Relaxed surfaces of CdTe (F-43m)

Miller indices refer to the conventional cell with roughly a = 6.5 Å. A slab's termination, or an adsorbate's site, needn't be the most stable one. Unless it was free, the lattice is the bulk crystal's, which may come from another functional.

A (110) slab (4 Cd and 4 Te atoms), relaxed in RPBE:
8
Lattice="4.7509 0 0 0 6.7188 0 0 0 21.5064" pbc="T T F"
Te 2.375 1.649 6.969
Cd 0 0.322 7.797
Cd 2.375 3.21 9.372
Te 0 4.899 9.666
Te 2.375 1.539 11.841
Cd 0 6.569 12.135
Cd 2.375 3.681 13.709
Te 0 5.008 14.537

A (110) slab with H added as an adsorbate (8 Cd, 1 H and 8 Te atoms), relaxed in RPBE with the first 8 atoms held:
17
Lattice="4.7509 6.7188 0 -4.7509 6.7188 0 0 0 21.5064" pbc="T T F"
Te -2.375 8.368 5.719
Te 2.375 8.368 5.719
Cd 0 0.322 6.547
Cd 0 7.04 6.547
Cd -2.375 9.928 8.122
Cd 2.375 9.928 8.122
Te 0 4.899 8.416
Te 0 11.618 8.416
Cd -0.008 6.721 10.676
Te 2.387 8.345 10.675
Te -2.373 8.377 10.692
Cd 0.024 13.359 10.824
Cd -2.657 3.758 12.501
Cd -2.037 10.532 12.501
Te 0.003 4.891 13.093
Te 0.055 12.087 13.471
H -0.077 6.144 14.232

A (110) slab with H added as an adsorbate (8 Cd, 1 H and 8 Te atoms), relaxed in RPBE with the first 8 atoms held:
17
Lattice="4.7509 6.7188 0 -4.7509 6.7188 0 0 0 21.5064" pbc="T T F"
Te -2.375 8.368 5.719
Te 2.375 8.368 5.719
Cd 0 0.322 6.547
Cd 0 7.04 6.547
Cd -2.375 9.928 8.122
Cd 2.375 9.928 8.122
Te 0 4.899 8.416
Te 0 11.618 8.416
Te -2.375 8.046 10.405
Te 2.374 8.254 10.62
Cd 0.067 6.469 10.926
Cd -0.067 13.19 10.925
H -2.372 9.159 11.857
Cd -2.38 3.638 12.506
Cd 2.378 3.985 13.217
Te -0.223 5.206 13.447
Te 0.222 11.936 13.448

A (110) slab (8 Cd and 8 Te atoms), relaxed in RPBE with the first 8 atoms held:
16
Lattice="4.7509 6.7188 0 -4.7509 6.7188 0 0 0 21.5064" pbc="T T F"
Te -2.375 8.368 5.719
Te 2.375 8.368 5.719
Cd 0 0.322 6.547
Cd 0 7.04 6.547
Cd -2.375 9.928 8.122
Cd 2.375 9.928 8.122
Te 0 4.899 8.416
Te 0 11.618 8.416
Te -2.356 8.255 10.589
Te 2.39 8.268 10.599
Cd 0.024 6.565 10.891
Cd 0.016 13.293 10.887
Cd -2.347 3.695 12.463
Cd 2.412 3.675 12.458
Te 0.037 5.001 13.294
Te 0.028 11.735 13.292
